Relaxed crystal structures

Pa3Ge2 (P4/mbm), relaxed in r2SCAN:
{"group": "P4/mbm", "cell": {"a": 7.689, "c": 3.858}, "sites": [["Pa", "2a", 0, 0, 0], ["Pa", "4h", 0.1808, 0.6808, 0.5], ["Ge", "4g", 0.3802, 0.8802, 0]]}

Ge2Po3 (R-3m), relaxed in r2SCAN:
{"group": "R-3m", "cell": {"a": 4.243, "c": 28.725}, "sites": [["Po", "3a", 0, 0, 0], ["Po", "6c", 0, 0, 0.2118], ["Ge", "6c", 0, 0, 0.3984]]}

Ir3Ge2 (Pnma), relaxed in r2SCAN:
{"group": "Pnma", "cell": {"a": 6.949, "b": 5.494, "c": 8.154}, "sites": [["Ir", "8d", 0.2694, 0.0012, 0.1155], ["Ir", "4c", 0.9247, 0.25, 0.1244], ["Ge", "4c", 0.5675, 0.25, 0.0952], ["Ge", "4c", 0.604, 0.25, 0.6448]]}

Pt3Ge2 (P-3m1), relaxed in PBEsol:
{"group": "P-3m1", "cell": {"a": 4.211, "c": 5.465}, "sites": [["Pt", "1a", 0, 0, 0], ["Pt", "2d", "1/3", "2/3", 0.7647], ["Ge", "2d", "1/3", "2/3", 0.3006]]}

Pt3Ge2 (C2/m), relaxed in PBEsol:
{"group": "C2/m", "cell": {"a": 8.099, "b": 3.717, "c": 5.589, "beta": 80.81}, "sites": [["Pt", "2a", 0, 0, 0], ["Pt", "4i", 0.3236, 0, 0.7647], ["Ge", "4i", 0.3637, 0, 0.312]]}

Rh3Ge2 (Cmcm), relaxed in PBEsol:
{"group": "Cmcm", "cell": {"a": 2.975, "b": 12.54, "c": 7.717}, "sites": [["Rh", "4c", 0, 0.4639, 0.25], ["Rh", "8f", 0, 0.3424, 0.5606], ["Ge", "4a", 0, 0, 0], ["Ge", "4c", 0, 0.2688, 0.25]]}

Rh3Ge2 (P-3m1), relaxed in PBEsol:
{"group": "P-3m1", "cell": {"a": 4.062, "c": 5.173}, "sites": [["Rh", "1a", 0, 0, 0], ["Rh", "2d", "1/3", "2/3", 0.6765], ["Ge", "2d", "1/3", "2/3", 0.2033]]}

W3Ge2 (I4/mmm), relaxed in PBEsol:
{"group": "I4/mmm", "cell": {"a": 3.228, "c": 14.608}, "sites": [["W", "2a", 0, 0, 0], ["W", "4e", 0, 0, 0.3926], ["Ge", "4e", 0, 0, 0.1962]]}
